Relaxed surfaces of N5Hf4 (I4/m)

Miller indices refer to the conventional cell with roughly a = 7.2 Å, c = 4.4 Å. A slab's termination, or an adsorbate's site, needn't be the most stable one. Unless it was free, the lattice is the bulk crystal's, which may come from another functional.

A (001) slab (16 Hf and 20 N atoms), relaxed in RPBE:
36
Lattice="7.2308 0 0 0 7.2308 0 0 0 21.6932" pbc="T T F"
N 0 0 7.292
Hf 5.079 0.776 7.59
N 2.831 1.259 7.557
Hf 0.776 2.152 7.59
N 5.972 2.831 7.557
N 1.259 4.4 7.557
Hf 6.455 5.079 7.59
N 4.4 5.972 7.557
Hf 2.152 6.455 7.59
N 4.962 0.777 9.691
Hf 2.889 1.54 9.748
N 0.777 2.269 9.691
Hf 5.691 2.889 9.748
Hf 1.54 4.342 9.748
N 6.453 4.962 9.691
Hf 4.342 5.691 9.748
N 2.269 6.453 9.691
N 3.615 3.615 9.786
N 0 0 11.907
Hf 5.156 0.726 11.945
Hf 0.726 2.075 11.945
Hf 6.504 5.156 11.945
Hf 2.075 6.504 11.945
N 2.838 1.346 12.003
N 5.884 2.838 12.003
N 1.346 4.393 12.003
N 4.393 5.884 12.003
N 4.874 0.785 14.136
Hf 2.84 1.463 14.103
N 0.785 2.357 14.136
Hf 5.767 2.84 14.103
Hf 1.463 4.391 14.103
N 6.446 4.874 14.136
Hf 4.391 5.767 14.103
N 2.357 6.446 14.136
N 3.615 3.615 14.402

A (001) slab with N added as an adsorbate (16 Hf and 21 N atoms), relaxed in RPBE with the first 18 atoms held:
37
Lattice="7.2308 0 0 0 7.2308 0 0 0 21.6932" pbc="T T F"
N 0 0 6.042
Hf 5.079 0.776 6.34
N 2.831 1.259 6.307
Hf 0.776 2.152 6.34
N 5.972 2.831 6.307
N 1.259 4.4 6.307
Hf 6.455 5.079 6.34
N 4.4 5.972 6.307
Hf 2.152 6.455 6.34
N 4.962 0.777 8.441
N 0.777 2.269 8.441
N 6.453 4.962 8.441
N 2.269 6.453 8.441
Hf 2.889 1.54 8.498
Hf 5.691 2.889 8.498
N 3.615 3.615 8.536
Hf 1.54 4.342 8.498
Hf 4.342 5.691 8.498
Hf 5.194 0.733 10.696
Hf 0.749 2.145 10.734
N 5.895 2.824 10.719
N 1.337 4.402 10.742
Hf 6.503 5.149 10.693
N 4.384 5.891 10.744
Hf 2.054 6.505 10.708
N 7.229 7.221 10.656
N 2.845 1.332 10.752
N 0.755 2.268 12.764
N 6.388 4.898 12.827
Hf 4.387 5.756 12.836
N 4.868 0.788 12.866
Hf 2.894 1.443 12.895
Hf 5.79 2.867 12.95
Hf 1.477 4.405 12.944
N 2.341 6.44 12.905
N 3.609 3.611 13.157
N 0.57 2.681 14.077

A (001) slab with N added as an adsorbate (16 Hf and 21 N atoms), relaxed in RPBE with the first 18 atoms held:
37
Lattice="7.2308 0 0 0 7.2308 0 0 0 21.6932" pbc="T T F"
N 0 0 6.042
Hf 5.079 0.776 6.34
N 2.831 1.259 6.307
Hf 0.776 2.152 6.34
N 5.972 2.831 6.307
N 1.259 4.4 6.307
Hf 6.455 5.079 6.34
N 4.4 5.972 6.307
Hf 2.152 6.455 6.34
N 4.962 0.777 8.441
N 0.777 2.269 8.441
N 6.453 4.962 8.441
N 2.269 6.453 8.441
Hf 2.889 1.54 8.498
Hf 5.691 2.889 8.498
N 3.615 3.615 8.536
Hf 1.54 4.342 8.498
Hf 4.342 5.691 8.498
N 0 0 10.668
Hf 5.156 0.727 10.716
N 2.819 1.311 10.721
Hf 0.728 2.077 10.717
N 5.921 2.82 10.722
N 1.311 4.412 10.722
Hf 6.504 5.153 10.716
N 4.411 5.921 10.723
Hf 2.076 6.504 10.717
N 3.616 3.616 12.432
N 4.872 0.794 12.869
Hf 2.86 1.508 12.893
N 0.795 2.36 12.869
Hf 5.725 2.86 12.893
Hf 1.507 4.372 12.894
N 6.436 4.871 12.869
Hf 4.373 5.729 12.892
N 2.359 6.436 12.87
N 3.614 3.613 13.938

A (310) slab (16 Hf and 20 N atoms), relaxed in RPBE:
36
Lattice="4.4621 0 0 2.2311 11.4329 0 0 0 22.1302" pbc="T T F"
N 2.231 9.166 7.403
Hf 4.462 4.426 7.605
N 2.231 4.803 7.618
Hf 4.462 0.129 7.656
N 4.462 2.314 7.74
N 4.462 6.928 7.679
N 4.462 11.279 7.693
Hf 2.231 6.927 7.811
Hf 4.462 9.157 7.821
N 4.462 0.138 9.739
N 4.462 4.587 9.688
Hf 4.462 2.347 9.806
Hf 2.231 0.025 9.864
N 2.231 6.775 9.92
N 4.462 9.154 9.933
Hf 2.231 4.509 10.014
Hf 4.462 6.891 9.994
N 2.231 2.301 10.102
N 4.462 11.418 12.028
Hf 2.231 6.828 12.136
Hf 4.462 9.211 12.116
N 2.231 4.566 12.197
N 4.462 6.945 12.21
Hf 2.231 2.262 12.266
Hf 2.231 11.373 12.325
N 4.462 2.148 12.391
N 2.231 9.133 12.443
Hf 2.231 4.563 14.309
Hf 4.462 6.792 14.32
N 2.231 2.44 14.437
N 2.231 11.406 14.391
Hf 4.462 2.158 14.474
N 2.231 6.791 14.451
N 4.462 8.916 14.512
Hf 2.231 9.293 14.525
N 4.462 4.553 14.727

A (310) slab with N added as an adsorbate (32 Hf and 41 N atoms), relaxed in RPBE with the first 36 atoms held:
73
Lattice="8.9242 0 0 2.2311 11.4329 0 0 0 22.1302" pbc="T T F"
N 2.231 9.166 6.153
N 6.693 9.166 6.153
Hf 4.462 0.129 6.406
Hf 8.924 0.129 6.406
Hf 4.462 4.426 6.355
Hf 8.924 4.426 6.355
N 2.231 4.803 6.368
N 6.693 4.803 6.368
N 4.462 6.928 6.429
N 8.924 6.928 6.429
N 4.462 11.279 6.443
N 8.924 11.279 6.443
N 4.462 2.314 6.49
N 8.924 2.314 6.49
Hf 2.231 6.927 6.561
Hf 6.693 6.927 6.561
Hf 4.462 9.157 6.571
Hf 8.924 9.157 6.571
N 4.462 4.587 8.438
N 8.924 4.587 8.438
N 4.462 0.138 8.489
N 8.924 0.138 8.489
Hf 2.231 0.025 8.614
Hf 6.693 0.025 8.614
Hf 4.462 2.347 8.556
Hf 8.924 2.347 8.556
N 2.231 6.775 8.67
N 6.693 6.775 8.67
Hf 4.462 6.891 8.744
Hf 8.924 6.891 8.744
N 4.462 9.154 8.683
N 8.924 9.154 8.683
Hf 2.231 4.509 8.764
Hf 6.693 4.509 8.764
N 2.231 2.301 8.852
N 6.693 2.301 8.852
N 6.693 0 10.762
N 4.463 11.419 10.781
N 2.229 4.566 10.939
N 6.692 4.558 10.934
Hf 2.227 6.867 10.888
Hf 6.696 6.882 10.888
N 8.923 6.935 10.94
Hf 4.467 9.207 10.858
Hf 8.923 9.189 10.946
Hf 2.233 2.255 11.015
Hf 6.691 2.25 11.023
N 4.46 6.941 10.963
N 4.46 2.138 11.147
N 8.924 2.132 11.146
Hf 2.237 11.347 11.088
Hf 6.69 11.349 11.097
N 2.264 9.144 11.204
N 6.661 9.145 11.198
Hf 2.224 4.577 13.042
Hf 6.695 4.574 13.042
N 8.928 9.052 12.996
Hf 4.46 6.788 13.063
Hf 4.456 2.168 13.228
Hf 8.929 2.152 13.224
N 6.698 2.449 13.171
N 2.227 2.453 13.18
N 2.227 6.802 13.176
N 6.688 6.783 13.157
Hf 8.918 6.797 13.163
N 2.244 11.41 13.156
N 6.686 11.413 13.162
N 4.462 8.919 13.323
Hf 2.267 9.301 13.354
Hf 6.689 9.308 13.368
N 4.461 4.562 13.462
N 8.923 4.588 13.467
N 8.848 8.707 14.361

A (310) slab (32 Hf and 40 N atoms), relaxed in RPBE with the first 36 atoms held:
72
Lattice="8.9242 0 0 2.2311 11.4329 0 0 0 22.1302" pbc="T T F"
N 2.231 9.166 6.153
N 6.693 9.166 6.153
Hf 4.462 0.129 6.406
Hf 8.924 0.129 6.406
Hf 4.462 4.426 6.355
Hf 8.924 4.426 6.355
N 2.231 4.803 6.368
N 6.693 4.803 6.368
N 4.462 6.928 6.429
N 8.924 6.928 6.429
N 4.462 11.279 6.443
N 8.924 11.279 6.443
N 4.462 2.314 6.49
N 8.924 2.314 6.49
Hf 2.231 6.927 6.561
Hf 6.693 6.927 6.561
Hf 4.462 9.157 6.571
Hf 8.924 9.157 6.571
N 4.462 4.587 8.438
N 8.924 4.587 8.438
N 4.462 0.138 8.489
N 8.924 0.138 8.489
Hf 2.231 0.025 8.614
Hf 6.693 0.025 8.614
Hf 4.462 2.347 8.556
Hf 8.924 2.347 8.556
N 2.231 6.775 8.67
N 6.693 6.775 8.67
Hf 4.462 6.891 8.744
Hf 8.924 6.891 8.744
N 4.462 9.154 8.683
N 8.924 9.154 8.683
Hf 2.231 4.509 8.764
Hf 6.693 4.509 8.764
N 2.231 2.301 8.852
N 6.693 2.301 8.852
N 4.462 11.419 10.776
N 8.924 11.419 10.776
N 2.231 4.56 10.949
N 6.692 4.56 10.949
Hf 2.231 6.832 10.89
Hf 6.693 6.832 10.89
Hf 4.462 9.209 10.867
Hf 8.924 9.209 10.867
Hf 2.23 2.262 11.016
Hf 6.693 2.262 11.016
N 4.462 6.937 10.958
N 8.924 6.937 10.959
N 4.461 2.144 11.14
N 8.923 2.144 11.14
Hf 2.231 11.369 11.071
Hf 6.694 11.369 11.071
N 2.231 9.13 11.192
N 6.692 9.13 11.192
Hf 2.231 4.559 13.059
Hf 6.692 4.559 13.059
Hf 4.461 6.789 13.071
Hf 8.924 6.788 13.071
N 2.231 11.403 13.139
N 6.693 11.403 13.139
Hf 4.461 2.154 13.223
Hf 8.923 2.155 13.223
N 2.231 2.436 13.188
N 6.694 2.436 13.188
N 2.231 6.787 13.195
N 6.693 6.787 13.195
N 4.462 8.915 13.261
N 8.924 8.914 13.261
Hf 2.231 9.295 13.274
Hf 6.693 9.294 13.274
N 4.462 4.554 13.479
N 8.924 4.553 13.48
